Relaxed structures from a DFT study of MoOCl4 adsorbed on Mo(321) precovered with 10.8 H per nm²

They can include metastable forms and reference structures, such as a clean host or a free molecule. Learned potentials proposed many of the starting structures, and made any amorphous part.

A slab (Cl4H12Mo67O), relaxed in rev-vdW-DF2 with the first 30 atoms held:
84
Lattice="9.9571 0 0 -1.9914 11.1768 0 0 0 25" pbc="T T F"
Mo 0 0 6
Mo 7.966 1.863 6
Mo 5.974 3.726 6
Mo 3.983 5.588 6
Mo 1.991 7.451 6
Mo 0 9.314 6
Mo 2.987 0.532 6.841
Mo 0.996 2.395 6.841
Mo 8.961 4.258 6.841
Mo 6.97 6.121 6.841
Mo 4.978 7.983 6.841
Mo 2.987 9.846 6.841
Mo 5.974 1.065 7.683
Mo 3.983 2.927 7.683
Mo 1.991 4.79 7.683
Mo 0 6.653 7.683
Mo 7.966 8.516 7.683
Mo 5.974 10.379 7.683
Mo 8.961 1.597 8.525
Mo 6.97 3.46 8.525
Mo 4.978 5.322 8.525
Mo 2.987 7.185 8.525
Mo 0.996 9.048 8.525
Mo -0.996 10.911 8.525
Mo 3.983 0.266 9.366
Mo 1.991 2.129 9.366
Mo 0 3.992 9.366
Mo 7.966 5.854 9.366
Mo 5.974 7.717 9.366
Mo 3.983 9.58 9.366
Mo 6.983 0.799 10.2
Mo 4.991 2.669 10.224
Mo 3.009 4.519 10.228
Mo 1.011 6.395 10.212
Mo -0.977 8.255 10.197
Mo 6.986 10.122 10.215
Mo 0.039 1.316 11.031
Mo 2.028 8.756 11.048
Mo 0.041 10.63 11.047
Mo 7.988 3.192 11.074
Mo 5.998 5.048 11.078
Mo 4.011 6.887 11.063
Mo 4.969 0.001 11.915
Mo 2.995 1.861 11.906
Mo 1.032 3.723 11.868
Mo -0.97 5.597 11.868
Mo 6.994 7.434 11.885
Mo 4.987 9.318 11.858
Mo 5.988 2.312 12.741
Mo 7.977 9.781 12.699
Mo 7.96 0.501 12.764
Mo 1.982 6.07 12.773
Mo 0.038 7.955 12.758
Mo 3.998 4.175 12.868
Mo 8.988 2.947 13.426
Mo 1.036 1.104 13.538
Mo 4.999 6.748 13.549
Mo 3.002 8.534 13.546
Mo 1.001 10.369 13.527
Mo 6.908 4.762 13.596
H 9.135 1.186 14.144
H -0.863 10.456 14.173
Mo -0.096 5.364 14.281
H 3.088 6.757 14.271
Mo 7.955 7.231 14.312
H 1.154 8.627 14.322
Mo 3.986 10.86 14.272
Mo 1.815 3.432 14.356
Mo 5.96 8.986 14.362
Mo 3.983 1.566 14.475
O 5.03 5.014 14.588
H 5.859 10.909 14.631
H 6.096 7.282 15.143
H 4.117 9.154 15.148
H 2.989 0.097 15.163
H 1.022 1.91 15.209
H 7.6 8.839 15.276
Mo 5.596 3.342 15.486
Cl 8.071 3.504 15.647
H 0.929 4.471 15.602
H -0.765 6.551 15.574
Cl 3.258 3.141 16.321
Cl 5.595 0.93 16.373
Cl 5.91 4.057 17.728

A slab (Cl4H12Mo67O), relaxed in rev-vdW-DF2 with the first 30 atoms held:
84
Lattice="9.9571 0 0 -1.9914 11.1768 0 0 0 25" pbc="T T F"
Mo 0 0 6
Mo 7.966 1.863 6
Mo 5.974 3.726 6
Mo 3.983 5.588 6
Mo 1.991 7.451 6
Mo 0 9.314 6
Mo 2.987 0.532 6.841
Mo 0.996 2.395 6.841
Mo 8.961 4.258 6.841
Mo 6.97 6.121 6.841
Mo 4.978 7.983 6.841
Mo 2.987 9.846 6.841
Mo 5.974 1.065 7.683
Mo 3.983 2.927 7.683
Mo 1.991 4.79 7.683
Mo 0 6.653 7.683
Mo 7.966 8.516 7.683
Mo 5.974 10.379 7.683
Mo 8.961 1.597 8.525
Mo 6.97 3.46 8.525
Mo 4.978 5.322 8.525
Mo 2.987 7.185 8.525
Mo 0.996 9.048 8.525
Mo -0.996 10.911 8.525
Mo 3.983 0.266 9.366
Mo 1.991 2.129 9.366
Mo 0 3.992 9.366
Mo 7.966 5.854 9.366
Mo 5.974 7.717 9.366
Mo 3.983 9.58 9.366
Mo 6.983 0.796 10.191
Mo 4.983 2.666 10.214
Mo 2.996 4.52 10.222
Mo 1.017 6.397 10.226
Mo -0.965 8.255 10.213
Mo 6.995 10.111 10.211
Mo 0.038 1.322 11.046
Mo 5.99 5.027 11.046
Mo 7.993 3.179 11.066
Mo 4.025 6.886 11.07
Mo 2.039 8.767 11.063
Mo 0.035 10.625 11.05
Mo 4.969 0.001 11.888
Mo 2.995 1.867 11.911
Mo 1.024 3.714 11.889
Mo -0.97 5.582 11.857
Mo 7.013 7.412 11.895
Mo 5.002 9.311 11.867
Mo 7.945 0.48 12.722
Mo 5.97 2.289 12.722
Mo 8 9.806 12.745
Mo 4.011 4.191 12.845
Mo 2.016 6.061 12.764
Mo 0.04 7.957 12.783
Mo 1.036 1.109 13.545
Mo 8.924 2.897 13.53
Mo 6.897 4.731 13.523
Mo 3.015 8.552 13.529
Mo 1.054 10.395 13.523
Mo 4.955 6.761 13.595
H 9.118 1.057 14.133
Mo 5.913 9.042 14.242
H -0.793 10.478 14.172
Mo -0.067 5.283 14.253
H 3.053 6.806 14.322
Mo 7.906 7.168 14.298
Mo 1.797 3.437 14.385
H 1.249 8.703 14.354
Mo 4.045 10.875 14.362
Mo 4.005 1.604 14.461
O 5.062 4.952 14.547
H -0.232 7.187 14.743
H 7.801 9.046 14.677
H 3.007 0.125 15.141
H 8.042 5.471 15.06
H 1.073 1.889 15.233
H 6.139 7.344 15.159
Mo 5.755 3.309 15.471
H 5.167 10.038 15.622
H 0.894 4.441 15.651
Cl 8.151 2.841 15.89
Cl 3.336 3.227 16.289
Cl 5.501 0.922 16.426
Cl 6.003 4.35 17.579

A slab (Cl4H12Mo67O), relaxed in rev-vdW-DF2 with the first 30 atoms held:
84
Lattice="9.9571 0 0 -1.9914 11.1768 0 0 0 25" pbc="T T F"
Mo 0 0 6
Mo 7.966 1.863 6
Mo 5.974 3.726 6
Mo 3.983 5.588 6
Mo 1.991 7.451 6
Mo 0 9.314 6
Mo 2.987 0.532 6.841
Mo 0.996 2.395 6.841
Mo 8.961 4.258 6.841
Mo 6.97 6.121 6.841
Mo 4.978 7.983 6.841
Mo 2.987 9.846 6.841
Mo 5.974 1.065 7.683
Mo 3.983 2.927 7.683
Mo 1.991 4.79 7.683
Mo 0 6.653 7.683
Mo 7.966 8.516 7.683
Mo 5.974 10.379 7.683
Mo 8.961 1.597 8.525
Mo 6.97 3.46 8.525
Mo 4.978 5.322 8.525
Mo 2.987 7.185 8.525
Mo 0.996 9.048 8.525
Mo -0.996 10.911 8.525
Mo 3.983 0.266 9.366
Mo 1.991 2.129 9.366
Mo 0 3.992 9.366
Mo 7.966 5.854 9.366
Mo 5.974 7.717 9.366
Mo 3.983 9.58 9.366
Mo 6.986 0.796 10.2
Mo 4.989 2.671 10.213
Mo 2.996 4.522 10.212
Mo 1.013 6.395 10.219
Mo -0.968 8.258 10.217
Mo 6.994 10.111 10.217
Mo 0.035 1.32 11.044
Mo 5.995 5.03 11.05
Mo 7.994 3.182 11.067
Mo 4.021 6.888 11.071
Mo 2.038 8.755 11.052
Mo 0.043 10.632 11.054
Mo 4.982 -0.001 11.897
Mo 2.997 1.878 11.899
Mo 1.029 3.708 11.884
Mo -0.97 5.585 11.852
Mo 7.007 7.42 11.905
Mo 5.003 9.307 11.882
Mo 7.965 0.491 12.75
Mo 5.979 2.296 12.729
Mo 8.008 9.807 12.745
Mo 4.006 4.187 12.832
Mo 2.016 6.056 12.762
Mo 0.037 7.955 12.773
Mo 1.085 1.089 13.545
Mo 8.948 2.925 13.509
Mo 6.897 4.73 13.538
Mo 1.017 10.383 13.459
Mo 4.958 6.714 13.562
Mo 2.991 8.532 13.557
H 9.204 1.109 14.094
Mo -0.037 5.281 14.251
H 3.051 6.769 14.314
Mo 7.912 7.166 14.296
H 1.215 8.705 14.334
Mo 5.918 9.004 14.3
H -0.756 10.537 14.286
Mo 3.959 10.879 14.283
Mo 4.037 1.627 14.424
Mo 1.812 3.439 14.385
O 5.068 4.943 14.578
H 5.827 10.916 14.649
H -0.231 7.184 14.742
H 7.779 9.04 14.688
H 8.06 5.462 15.056
H 6.143 7.315 15.143
H 4.129 9.154 15.138
H 1.148 1.841 15.23
Mo 5.736 3.312 15.501
H 0.871 4.402 15.662
Cl 8.122 2.782 15.851
Cl 3.341 3.238 16.293
Cl 5.414 0.856 16.408
Cl 6.027 4.199 17.667

A slab (Cl4H12Mo67O), relaxed in rev-vdW-DF2 with the first 30 atoms held:
84
Lattice="9.9571 0 0 -1.9914 11.1768 0 0 0 25" pbc="T T F"
Mo 0 0 6
Mo 7.966 1.863 6
Mo 5.974 3.726 6
Mo 3.983 5.588 6
Mo 1.991 7.451 6
Mo 0 9.314 6
Mo 2.987 0.532 6.841
Mo 0.996 2.395 6.841
Mo 8.961 4.258 6.841
Mo 6.97 6.121 6.841
Mo 4.978 7.983 6.841
Mo 2.987 9.846 6.841
Mo 5.974 1.065 7.683
Mo 3.983 2.927 7.683
Mo 1.991 4.79 7.683
Mo 0 6.653 7.683
Mo 7.966 8.516 7.683
Mo 5.974 10.379 7.683
Mo 8.961 1.597 8.525
Mo 6.97 3.46 8.525
Mo 4.978 5.322 8.525
Mo 2.987 7.185 8.525
Mo 0.996 9.048 8.525
Mo -0.996 10.911 8.525
Mo 3.983 0.266 9.366
Mo 1.991 2.129 9.366
Mo 0 3.992 9.366
Mo 7.966 5.854 9.366
Mo 5.974 7.717 9.366
Mo 3.983 9.58 9.366
Mo 6.99 0.789 10.196
Mo 4.986 2.667 10.211
Mo 3.006 4.522 10.212
Mo 1.009 6.392 10.214
Mo -0.978 8.253 10.201
Mo 6.985 10.111 10.223
Mo 0.042 1.31 11.021
Mo 7.991 3.191 11.068
Mo 6.001 5.048 11.074
Mo 4.01 6.891 11.065
Mo 2.034 8.753 11.06
Mo 0.04 10.625 11.051
Mo 2.999 1.859 11.892
Mo 1.026 3.717 11.874
Mo -0.972 5.593 11.87
Mo 6.993 7.426 11.891
Mo 4.98 9.32 11.907
Mo 3.002 11.158 11.887
Mo 5.987 2.304 12.69
Mo 7.99 9.775 12.729
Mo 7.955 0.497 12.751
Mo 3.988 4.208 12.84
Mo 1.99 6.067 12.769
Mo 0.028 7.936 12.758
Mo 8.996 2.928 13.425
Mo 1.032 1.077 13.539
Mo 0.987 10.343 13.503
Mo 6.888 4.731 13.596
Mo 5.001 6.703 13.57
Mo 3.006 8.518 13.559
H 9.129 1.169 14.152
Mo 3.952 1.566 14.285
Mo 1.849 3.423 14.35
Mo -0.107 5.33 14.292
H 3.108 6.745 14.279
Mo 7.929 7.201 14.317
H 1.141 8.607 14.305
H -0.832 10.505 14.283
Mo 5.93 8.988 14.361
Mo 3.988 10.942 14.442
O 5.029 4.891 14.554
H 5.87 10.91 14.574
H 2.07 10.963 15.02
H 6.064 7.271 15.149
H 1.068 1.871 15.198
H 7.591 8.829 15.246
H 4.124 9.201 15.194
Mo 5.685 3.129 15.466
H 1.041 4.548 15.592
H -0.75 6.559 15.558
Cl 8.168 3.557 15.655
Cl 3.361 2.91 16.275
Cl 6.286 0.981 16.587
Cl 5.874 4.273 17.546

A slab (Cl4H12Mo67O), relaxed in rev-vdW-DF2 with the first 30 atoms held:
84
Lattice="9.9571 0 0 -1.9914 11.1768 0 0 0 25" pbc="T T F"
Mo 0 0 6
Mo 7.966 1.863 6
Mo 5.974 3.726 6
Mo 3.983 5.588 6
Mo 1.991 7.451 6
Mo 0 9.314 6
Mo 2.987 0.532 6.841
Mo 0.996 2.395 6.841
Mo 8.961 4.258 6.841
Mo 6.97 6.121 6.841
Mo 4.978 7.983 6.841
Mo 2.987 9.846 6.841
Mo 5.974 1.065 7.683
Mo 3.983 2.927 7.683
Mo 1.991 4.79 7.683
Mo 0 6.653 7.683
Mo 7.966 8.516 7.683
Mo 5.974 10.379 7.683
Mo 8.961 1.597 8.525
Mo 6.97 3.46 8.525
Mo 4.978 5.322 8.525
Mo 2.987 7.185 8.525
Mo 0.996 9.048 8.525
Mo -0.996 10.911 8.525
Mo 3.983 0.266 9.366
Mo 1.991 2.129 9.366
Mo 0 3.992 9.366
Mo 7.966 5.854 9.366
Mo 5.974 7.717 9.366
Mo 3.983 9.58 9.366
Mo 6.983 0.802 10.203
Mo 4.993 2.667 10.232
Mo 2.992 4.524 10.215
Mo 1.013 6.393 10.211
Mo -0.977 8.256 10.202
Mo 6.986 10.111 10.189
Mo 5.991 5.029 11.049
Mo 2.024 8.756 11.042
Mo 0.04 1.334 11.063
Mo 7.996 3.195 11.079
Mo 4.017 6.894 11.085
Mo 0.049 10.634 11.059
Mo 4.967 9.327 11.847
Mo 3 1.889 11.904
Mo 1.019 3.725 11.874
Mo -0.971 5.577 11.859
Mo 6.992 7.419 11.873
Mo 2.972 11.175 11.923
Mo 7.965 0.485 12.707
Mo -0.012 7.947 12.731
Mo 7.938 9.789 12.707
Mo 5.981 2.312 12.772
Mo 1.993 6.056 12.764
Mo 4.001 4.192 12.856
Mo 1.041 1.102 13.521
Mo 0.964 10.379 13.472
Mo 8.978 2.921 13.551
Mo 6.897 4.791 13.552
Mo 5.007 6.798 13.55
Mo 3.006 8.54 13.588
H 9.18 1.089 14.144
H 6.953 1.236 14.087
H 1.141 8.585 14.198
H -0.958 10.455 14.153
Mo -0.073 5.342 14.29
H 3.06 6.766 14.302
Mo 7.938 7.195 14.298
Mo 5.998 9.027 14.297
Mo 1.832 3.514 14.385
Mo 3.932 10.785 14.422
Mo 3.969 1.67 14.464
O 5.06 5.035 14.591
H 2.472 0.504 14.862
H 7.963 5.444 15.051
H -0.425 6.917 15.291
H 3.132 9.327 15.282
Mo 5.636 3.388 15.511
H 5.331 10.265 15.544
H 7.161 8.322 15.605
H 0.927 4.513 15.654
Cl 8.047 2.865 15.852
Cl 5.332 0.892 16.442
Cl 3.202 3.219 16.352
Cl 5.926 4.118 17.732
